Relaxed crystal structures

PrNi2As2 (P4/nmm), relaxed in r2SCAN:
{"group": "P4/nmm", "origin": 2, "cell": {"a": 4.212, "c": 9.43}, "sites": [["Pr", "2c", 0.25, 0.25, 0.2476], ["Ni", "2a", 0.75, 0.25, 0], ["Ni", "2c", 0.25, 0.25, 0.6167], ["As", "2b", 0.75, 0.25, 0.5], ["As", "2c", 0.25, 0.25, 0.872]]}

EuNi2As2 (P4/nmm), relaxed in r2SCAN:
{"group": "P4/nmm", "origin": 2, "cell": {"a": 4.185, "c": 9.465}, "sites": [["Eu", "2c", 0.25, 0.25, 0.2499], ["Ni", "2a", 0.75, 0.25, 0], ["Ni", "2c", 0.25, 0.25, 0.6176], ["As", "2b", 0.75, 0.25, 0.5], ["As", "2c", 0.25, 0.25, 0.8701]]}

YbNi2As2 (P4/nmm), relaxed in r2SCAN:
{"group": "P4/nmm", "origin": 2, "cell": {"a": 4.103, "c": 9.416}, "sites": [["Yb", "2c", 0.25, 0.25, 0.2493], ["Ni", "2a", 0.75, 0.25, 0], ["Ni", "2c", 0.25, 0.25, 0.6218], ["As", "2b", 0.75, 0.25, 0.5], ["As", "2c", 0.25, 0.25, 0.8676]]}

YbNiRhAs2 (P4/nmm), relaxed in r2SCAN:
{"group": "P4/nmm", "origin": 2, "cell": {"a": 4.135, "c": 9.64}, "sites": [["Yb", "2c", 0.25, 0.25, 0.2605], ["Rh", "2a", 0.75, 0.25, 0], ["Ni", "2c", 0.25, 0.25, 0.6173], ["As", "2b", 0.75, 0.25, 0.5], ["As", "2c", 0.25, 0.25, 0.8537]]}

PrNiRhAs2 (P4/nmm), relaxed in r2SCAN:
{"group": "P4/nmm", "origin": 2, "cell": {"a": 4.235, "c": 9.682}, "sites": [["Pr", "2c", 0.25, 0.25, 0.2567], ["Rh", "2a", 0.75, 0.25, 0], ["Ni", "2c", 0.25, 0.25, 0.6128], ["As", "2b", 0.75, 0.25, 0.5], ["As", "2c", 0.25, 0.25, 0.8571]]}

CeNiRhAs2 (P4/nmm), relaxed in r2SCAN:
{"group": "P4/nmm", "origin": 2, "cell": {"a": 4.244, "c": 9.574}, "sites": [["Ce", "2c", 0.25, 0.25, 0.2557], ["Rh", "2a", 0.75, 0.25, 0], ["Ni", "2c", 0.25, 0.25, 0.6113], ["As", "2b", 0.75, 0.25, 0.5], ["As", "2c", 0.25, 0.25, 0.8559]]}

TbNiRhAs2 (P4/nmm), relaxed in r2SCAN:
{"group": "P4/nmm", "origin": 2, "cell": {"a": 4.162, "c": 9.56}, "sites": [["Tb", "2c", 0.25, 0.25, 0.2564], ["Rh", "2a", 0.75, 0.25, 0], ["Ni", "2c", 0.25, 0.25, 0.6155], ["As", "2b", 0.75, 0.25, 0.5], ["As", "2c", 0.25, 0.25, 0.8543]]}

TbNiIrAs2 (P4/nmm), relaxed in r2SCAN:
{"group": "P4/nmm", "origin": 2, "cell": {"a": 4.135, "c": 9.686}, "sites": [["Tb", "2c", 0.25, 0.25, 0.2543], ["Ir", "2a", 0.75, 0.25, 0], ["Ni", "2c", 0.25, 0.25, 0.6172], ["As", "2b", 0.75, 0.25, 0.5], ["As", "2c", 0.25, 0.25, 0.8514]]}

LaNiIrAs2 (P4/nmm), relaxed in r2SCAN:
{"group": "P4/nmm", "origin": 2, "cell": {"a": 4.222, "c": 9.856}, "sites": [["La", "2c", 0.25, 0.25, 0.2568], ["Ir", "2a", 0.75, 0.25, 0], ["Ni", "2c", 0.25, 0.25, 0.6135], ["As", "2b", 0.75, 0.25, 0.5], ["As", "2c", 0.25, 0.25, 0.8549]]}
